Relaxed structures from a DFT study of Si(OEt)4 adsorbed on amorphous SiO2 with 4.1 Si-CH3 per nm²

They can include metastable forms and reference structures, such as a clean host or a free molecule. Learned potentials proposed many of the starting structures, and made any amorphous part.

A slab (C14H44O58Si30), relaxed in r2SCAN+rVV10 with the first 34 atoms held:
146
Lattice="12.0481 0 0 -0.1842 12.0409 0 0 0 35" pbc="T T F"
H 6.495 8.504 5
H 1.397 2.37 5.221
H 5.891 4.253 5.189
H 11.44 11.547 5.236
O 0.269 11.591 5.618
O 0.771 2.226 5.933
O 8.161 3.645 6.092
H 10.633 4.226 6.212
Si 6.606 3.958 6.436
Si 6.571 8.685 6.449
Si 0.771 0.764 6.654
O 7.192 10.182 6.744
H 2.94 4.14 6.884
Si 9.444 3.98 7.027
O 5.941 2.668 7.147
O 7.549 7.546 7.092
O 5.076 8.57 7.086
O 2.237 0.405 7.21
O 6.488 5.182 7.481
O 9.145 0.083 7.704
O 11.695 0.874 7.784
O 9.067 5.368 7.81
O 3.884 10.753 7.875
O 9.703 2.679 7.951
Si 7.654 6.183 7.968
Si 7.948 10.878 8
Si 3.326 0.06 8.346
Si 10.2 1.178 8.301
Si 4.285 9.267 8.312
O 8.806 9.659 8.647
O 2.967 8.441 8.835
O 6.863 11.426 9.101
O 5.329 9.28 9.562
O 2.308 11.819 9.685
Si 2.996 4.308 8.335
O 2.992 5.902 8.48
O 4.47 1.165 8.661
Si 5.357 2.52 8.668
O 4.363 3.744 8.986
O 1.776 3.637 9.172
O 7.326 6.458 9.524
Si 2.849 7.031 9.597
O 6.511 2.633 9.821
O 10.337 1.091 9.901
Si 9.223 9.485 10.203
O 1.426 6.809 10.347
O 10.708 10.037 10.427
O 11.711 3.273 10.594
O 4.147 7.032 10.586
Si 1.282 3.343 10.69
O 9.042 7.974 10.715
Si 7.109 11.46 10.711
O 9.021 3.145 10.836
Si 10.443 2.333 10.941
Si 4.985 8.398 10.917
O 7.93 0.846 11.045
Si 7.573 2.411 11.031
Si 7.705 7.086 10.96
Si 2.023 0.324 11.125
O 8.207 10.36 11.094
O 1.982 1.958 11.21
O 0.335 11.864 11.341
O 6.427 7.961 11.513
O 1.666 4.591 11.691
Si 11.475 10.6 11.73
Si 1.179 6.153 11.819
O 5.89 11.241 11.751
O 3.981 9.255 11.854
O 8.062 5.981 12.058
O 0.375 9.363 12.158
O 2.79 11.666 12.241
O 10.745 1.762 12.412
O 7.054 2.709 12.548
O 11.73 6.198 12.454
O 1.964 7.205 12.801
Si 3.383 10.314 12.927
O 10.437 11.168 12.855
H 10.381 4.311 13.248
H 8.881 3.475 13.322
Si 1.173 8.555 13.314
H 3.802 4.013 13.408
Si 5.994 11.207 13.413
Si 10.324 0.623 13.488
Si 8.553 5.872 13.621
H 7.073 9.078 13.687
H 8.302 10.329 13.729
O 8.75 0.901 13.787
C 9.44 4.262 13.797
H 3.387 1.597 13.884
Si 7.377 1.79 13.9
O 2.273 9.588 13.866
O 4.556 10.685 13.945
O 6.205 0.684 13.954
Si 11.31 6.672 14
O 9.72 6.991 13.965
C 7.294 10.082 14.05
H 1.935 2.567 14.191
C 3.788 3.632 14.432
H 6.238 5.578 14.428
O 0.051 8.07 14.365
C 2.958 2.371 14.521
H 6.785 7.242 14.58
H 4.821 3.433 14.734
C 7.093 6.201 14.699
H 0.321 0.684 14.842
H 9.654 3.998 14.83
H 11.96 4.437 14.883
C 11.3 0.799 15.033
H 7.256 10.069 15.142
O 3.245 4.672 15.251
C 11.898 5.455 15.262
H 3.194 7.229 15.253
H 7.08 3.765 15.414
H 11.141 1.78 15.484
H 2.931 1.997 15.547
C 7.322 2.709 15.497
H 0.852 5.751 15.58
H 11.008 0.04 15.762
H 7.302 6.041 15.758
H 8.275 2.613 16.019
H 4.404 9.263 16.049
H 6.551 2.25 16.119
H 11.256 5.455 16.146
C 3.131 7.556 16.296
H 2.218 8.147 16.409
H 5.258 7.788 16.537
H 0.727 3.021 16.63
C 4.346 8.372 16.676
Si 3.577 4.938 16.818
O 5.184 4.747 16.991
O 2.986 6.412 17.149
C 0.737 2.884 17.711
H 4.288 8.68 17.722
H 1.154 1.899 17.926
O 2.906 3.924 17.896
H 6.85 4.174 17.994
H 11.755 2.912 18.075
C 5.847 4.536 18.238
H 1.132 4.959 18.169
C 1.56 3.971 18.365
H 6.446 6.591 18.509
H 5.331 3.748 18.794
C 5.924 5.805 19.059
H 4.925 6.17 19.306
H 1.593 3.832 19.449
H 6.463 5.618 19.99

A slab (C14H44O58Si30), relaxed in r2SCAN+rVV10 with the first 34 atoms held:
146
Lattice="12.0481 0 0 -0.1842 12.0409 0 0 0 35" pbc="T T F"
H 6.495 8.504 5
H 1.397 2.37 5.221
H 5.891 4.253 5.189
H 11.44 11.547 5.236
O 0.269 11.591 5.618
O 0.771 2.226 5.933
O 8.161 3.645 6.092
H 10.633 4.226 6.212
Si 6.606 3.958 6.436
Si 6.571 8.685 6.449
Si 0.771 0.764 6.654
O 7.192 10.182 6.744
H 2.94 4.14 6.884
Si 9.444 3.98 7.027
O 5.941 2.668 7.147
O 7.549 7.546 7.092
O 5.076 8.57 7.086
O 2.237 0.405 7.21
O 6.488 5.182 7.481
O 9.145 0.083 7.704
O 11.695 0.874 7.784
O 9.067 5.368 7.81
O 3.884 10.753 7.875
O 9.703 2.679 7.951
Si 7.654 6.183 7.968
Si 7.948 10.878 8
Si 3.326 0.06 8.346
Si 10.2 1.178 8.301
Si 4.285 9.267 8.312
O 8.806 9.659 8.647
O 2.967 8.441 8.835
O 6.863 11.426 9.101
O 5.329 9.28 9.562
O 2.308 11.819 9.685
Si 2.993 4.305 8.333
O 2.98 5.897 8.488
O 4.469 1.165 8.659
Si 5.356 2.519 8.668
O 4.361 3.743 8.986
O 1.769 3.621 9.152
O 7.33 6.454 9.527
Si 2.843 7.034 9.598
O 6.507 2.628 9.822
O 10.333 1.089 9.901
Si 9.223 9.486 10.204
O 1.412 6.83 10.341
O 10.704 10.044 10.435
O 11.7 3.274 10.576
O 4.141 7.031 10.586
Si 1.27 3.34 10.669
O 9.043 7.974 10.714
Si 7.106 11.457 10.711
O 9.012 3.143 10.836
Si 10.436 2.333 10.937
Si 4.981 8.398 10.916
Si 7.567 2.405 11.034
Si 7.706 7.088 10.962
Si 2.026 0.322 11.128
O 7.93 0.841 11.05
O 8.202 10.354 11.094
O 1.971 1.958 11.2
O 0.342 11.854 11.355
O 6.423 7.957 11.512
O 1.652 4.599 11.655
Si 11.465 10.602 11.745
Si 1.165 6.158 11.805
O 3.974 9.257 11.847
O 5.887 11.237 11.751
O 8.07 5.993 12.072
O 0.346 9.352 12.182
O 2.8 11.673 12.246
O 10.747 1.772 12.408
O 7.044 2.702 12.548
O 11.722 6.193 12.454
H 3.918 3.269 12.83
O 1.957 7.196 12.799
Si 3.385 10.314 12.929
O 10.426 11.184 12.861
H 8.868 3.475 13.315
H 10.376 4.299 13.269
Si 1.169 8.547 13.322
Si 5.998 11.194 13.413
Si 10.328 0.643 13.497
Si 8.56 5.871 13.633
H 1.598 2.942 13.744
H 7.115 9.077 13.66
H 8.317 10.353 13.732
O 8.758 0.931 13.809
C 9.427 4.253 13.805
Si 7.364 1.794 13.908
C 3.684 3.484 13.874
O 2.271 9.584 13.859
O 4.566 10.661 13.948
O 6.212 0.667 13.962
H 3.489 4.555 13.97
Si 11.326 6.65 14.013
O 9.735 6.971 14
C 7.312 10.08 14.04
H 2.675 1.605 14.182
C 2.486 2.675 14.323
H 6.244 5.574 14.402
O 0.068 8.045 14.386
H 4.557 3.232 14.479
H 6.776 7.24 14.591
C 7.087 6.2 14.703
H 0.336 0.612 14.846
H 9.626 3.977 14.839
H 11.894 4.386 14.947
C 11.325 0.814 15.028
H 7.266 10.05 15.131
C 11.95 5.427 15.254
H 11.247 1.822 15.443
H 7.133 3.806 15.357
H 0.954 5.65 15.448
C 7.261 2.736 15.487
O 2.161 2.925 15.695
H 10.98 0.106 15.785
H 7.292 6.031 15.762
H 6.404 2.368 16.054
H 8.162 2.572 16.082
H 4.518 5.358 16.249
H 11.42 5.534 16.204
H 3.047 10.094 16.27
O 3.153 0.682 16.543
H 4.821 11.842 16.505
Si 2.957 2.244 16.937
C 3.93 11.848 17.141
O 4.437 2.844 17.247
H 3.043 5.217 17.216
C 4.133 5.273 17.266
C 3.344 10.46 17.252
H 0.197 2.784 17.443
H 4.085 9.774 17.669
H 0.594 0.324 17.756
H 4.404 6.177 17.815
H 2.47 10.462 17.906
C 4.704 4.053 17.958
H 5.793 4.128 18.027
H 4.407 0.186 18.126
O 2.076 2.539 18.271
C 0.66 2.394 18.357
C 0.264 0.951 18.587
H 11.227 0.863 18.677
H 4.305 3.966 18.973
H 0.333 3.021 19.191
H 0.719 0.574 19.504

A slab (C14H44O58Si30), relaxed in r2SCAN+rVV10 with the first 34 atoms held:
146
Lattice="12.0481 0 0 -0.1842 12.0409 0 0 0 35" pbc="T T F"
H 6.495 8.504 5
H 1.397 2.37 5.221
H 5.891 4.253 5.189
H 11.44 11.547 5.236
O 0.269 11.591 5.618
O 0.771 2.226 5.933
O 8.161 3.645 6.092
H 10.633 4.226 6.212
Si 6.606 3.958 6.436
Si 6.571 8.685 6.449
Si 0.771 0.764 6.654
O 7.192 10.182 6.744
H 2.94 4.14 6.884
Si 9.444 3.98 7.027
O 5.941 2.668 7.147
O 7.549 7.546 7.092
O 5.076 8.57 7.086
O 2.237 0.405 7.21
O 6.488 5.182 7.481
O 9.145 0.083 7.704
O 11.695 0.874 7.784
O 9.067 5.368 7.81
O 3.884 10.753 7.875
O 9.703 2.679 7.951
Si 7.654 6.183 7.968
Si 7.948 10.878 8
Si 3.326 0.06 8.346
Si 10.2 1.178 8.301
Si 4.285 9.267 8.312
O 8.806 9.659 8.647
O 2.967 8.441 8.835
O 6.863 11.426 9.101
O 5.329 9.28 9.562
O 2.308 11.819 9.685
Si 2.998 4.306 8.334
O 2.994 5.899 8.486
O 4.469 1.164 8.659
Si 5.357 2.517 8.668
O 4.365 3.742 8.989
O 1.775 3.63 9.159
O 7.328 6.451 9.528
Si 2.848 7.034 9.597
O 6.505 2.62 9.827
O 10.328 1.076 9.899
Si 9.223 9.48 10.203
O 1.416 6.829 10.332
O 10.706 10.033 10.435
O 11.694 3.265 10.553
O 4.141 7.034 10.591
Si 1.26 3.341 10.669
O 9.04 7.968 10.714
Si 7.107 11.454 10.712
O 9.015 3.139 10.815
Si 10.434 2.326 10.927
Si 4.981 8.402 10.919
Si 7.574 2.4 11.03
Si 7.701 7.085 10.965
Si 2.021 0.325 11.126
O 7.934 0.836 11.058
O 8.202 10.35 11.093
O 1.967 1.963 11.204
O 0.334 11.862 11.34
O 6.422 7.961 11.513
O 1.611 4.602 11.663
Si 11.469 10.604 11.738
Si 1.154 6.171 11.797
O 5.89 11.237 11.754
O 3.979 9.262 11.853
O 8.05 5.992 12.081
O 0.371 9.369 12.172
O 2.788 11.674 12.247
H 3.957 4.037 12.327
O 10.748 1.768 12.396
O 11.707 6.24 12.427
O 7.078 2.705 12.55
O 1.954 7.199 12.796
Si 3.388 10.32 12.935
O 10.428 11.181 12.855
H 10.411 4.34 13.144
H 8.93 3.473 13.271
Si 1.177 8.559 13.319
C 4.107 4.012 13.406
Si 6.005 11.197 13.416
Si 10.352 0.643 13.497
H 3.671 1.905 13.53
H 5.178 3.924 13.582
Si 8.584 5.859 13.627
C 9.498 4.259 13.735
H 7.099 9.065 13.684
H 8.315 10.33 13.719
O 8.791 0.948 13.846
H 3.752 4.958 13.821
Si 7.391 1.8 13.913
H 2.298 2.945 13.942
O 2.282 9.584 13.868
O 4.566 10.685 13.95
O 6.242 0.67 13.961
C 3.386 2.835 14.026
Si 11.323 6.678 13.995
O 9.731 6.99 13.984
C 7.311 10.073 14.043
O 0.061 8.072 14.376
H 6.34 5.441 14.551
H 6.767 7.146 14.622
H 9.771 3.967 14.746
H 0.406 0.658 14.754
H -0.054 4.421 14.843
C 7.154 6.135 14.761
C 11.399 0.817 14.991
H 3.578 6.892 15.105
H 7.28 10.063 15.136
C 11.946 5.442 15.218
H 11.314 1.816 15.421
O 3.76 2.688 15.399
C 7.218 2.742 15.48
H 0.905 5.725 15.53
H 6.168 3.018 15.606
H 7.834 3.627 15.585
H 11.119 0.09 15.757
H 7.438 6.029 15.81
H 11.324 5.441 16.117
C 3.767 7.053 16.169
H 7.47 2.053 16.291
H 4.609 7.74 16.265
H 4.933 5.257 16.416
H 2.885 7.528 16.604
O 1.479 2.744 16.721
Si 3.019 3.27 16.714
O 2.921 4.893 16.784
C 4.065 5.747 16.87
H 5.172 1.38 17.075
H 11.585 3.11 17.201
H 2.96 0.265 17.359
C 0.513 3.146 17.693
H 4.296 5.913 17.927
C 4.606 1.506 18.002
O 3.92 2.762 17.969
H 0.692 4.186 17.988
C 3.663 0.336 18.192
H 4.049 11.446 18.233
H 0.371 1.196 18.591
H 5.315 1.569 18.831
C 0.526 2.232 18.898
H 3.096 0.435 19.118
H 1.479 2.297 19.423
H 11.778 2.512 19.591

A slab (C14H44O58Si30), relaxed in r2SCAN+rVV10 with the first 34 atoms held:
146
Lattice="12.0481 0 0 -0.1842 12.0409 0 0 0 35" pbc="T T F"
H 6.495 8.504 5
H 1.397 2.37 5.221
H 5.891 4.253 5.189
H 11.44 11.547 5.236
O 0.269 11.591 5.618
O 0.771 2.226 5.933
O 8.161 3.645 6.092
H 10.633 4.226 6.212
Si 6.606 3.958 6.436
Si 6.571 8.685 6.449
Si 0.771 0.764 6.654
O 7.192 10.182 6.744
H 2.94 4.14 6.884
Si 9.444 3.98 7.027
O 5.941 2.668 7.147
O 7.549 7.546 7.092
O 5.076 8.57 7.086
O 2.237 0.405 7.21
O 6.488 5.182 7.481
O 9.145 0.083 7.704
O 11.695 0.874 7.784
O 9.067 5.368 7.81
O 3.884 10.753 7.875
O 9.703 2.679 7.951
Si 7.654 6.183 7.968
Si 7.948 10.878 8
Si 3.326 0.06 8.346
Si 10.2 1.178 8.301
Si 4.285 9.267 8.312
O 8.806 9.659 8.647
O 2.967 8.441 8.835
O 6.863 11.426 9.101
O 5.329 9.28 9.562
O 2.308 11.819 9.685
Si 2.996 4.305 8.335
O 2.982 5.898 8.491
O 4.469 1.165 8.66
Si 5.358 2.518 8.669
O 4.365 3.744 8.986
O 1.774 3.621 9.158
O 7.32 6.459 9.523
Si 2.844 7.035 9.601
O 6.508 2.624 9.826
O 10.337 1.084 9.9
Si 9.222 9.479 10.203
O 1.417 6.829 10.348
O 10.705 10.035 10.43
O 11.703 3.278 10.576
O 4.14 7.036 10.591
Si 1.273 3.344 10.675
O 9.038 7.968 10.715
Si 7.107 11.453 10.712
O 9.019 3.135 10.826
Si 10.443 2.329 10.934
Si 4.98 8.403 10.919
Si 7.573 2.402 11.034
Si 7.696 7.085 10.96
Si 2.025 0.324 11.127
O 7.931 0.837 11.056
O 8.205 10.352 11.094
O 1.967 1.959 11.208
O 0.34 11.855 11.343
O 6.421 7.963 11.515
O 1.659 4.601 11.662
Si 11.473 10.596 11.733
Si 1.175 6.162 11.816
O 5.893 11.23 11.757
O 3.976 9.263 11.853
O 8.041 5.973 12.056
O 0.37 9.354 12.156
O 2.797 11.682 12.249
O 10.763 1.758 12.399
O 11.734 6.201 12.466
O 7.068 2.703 12.554
O 1.965 7.205 12.805
Si 3.386 10.324 12.932
O 10.439 11.171 12.859
H 3.706 2.784 12.99
H 10.427 4.339 13.115
H 8.952 3.457 13.251
Si 1.173 8.557 13.314
Si 6.008 11.184 13.419
Si 10.353 0.633 13.494
Si 8.573 5.837 13.602
C 9.515 4.252 13.707
H 7.088 9.043 13.703
H 8.312 10.302 13.719
O 8.791 0.934 13.826
Si 7.394 1.791 13.908
O 9.702 6.997 13.941
O 2.268 9.597 13.86
O 6.251 0.656 13.969
Si 11.294 6.687 14.003
C 7.306 10.054 14.05
O 4.564 10.676 13.952
C 3.776 2.944 14.067
H 4.552 3.692 14.243
H 2.183 4.381 14.169
H 1.656 2.705 14.377
O 0.047 8.078 14.366
H 4.079 2.005 14.534
H 6.316 5.382 14.478
C 2.45 3.42 14.613
H 6.75 7.083 14.623
H 9.791 3.967 14.718
C 7.13 6.064 14.729
H 0.381 0.598 14.796
H 4.024 7.625 14.931
C 11.376 0.797 15.012
H 11.891 4.467 14.999
H 7.28 10.055 15.143
C 11.833 5.505 15.316
H 11.303 1.798 15.441
C 7.273 2.71 15.492
H 6.294 3.175 15.609
H 0.779 5.813 15.643
H 8.03 3.47 15.656
H 11.055 0.078 15.768
H 7.385 5.912 15.779
O 3.164 6.032 15.851
O 2.468 3.551 16.039
C 3.908 7.249 15.952
H 11.163 5.565 16.178
H 7.374 1.958 16.28
H 4.905 7.035 16.348
H 2.178 8.436 16.44
Si 3.261 4.734 16.821
C 3.188 8.263 16.814
H 3.721 9.216 16.791
O 4.841 4.458 17.101
H 5.051 1.776 17.299
H 0.671 4.263 17.79
H 3.124 7.918 17.847
H 0.671 6.771 17.943
H 6.427 3.724 18.124
C 4.821 2.288 18.235
C 5.338 3.712 18.214
O 2.584 4.88 18.292
H 3.739 2.268 18.375
C 1.195 4.783 18.599
C 0.6 6.153 18.839
H 5.282 1.735 19.057
H 5.067 4.229 19.139
H 11.595 6.066 19.116
H 1.11 4.168 19.499
H 1.128 6.661 19.648
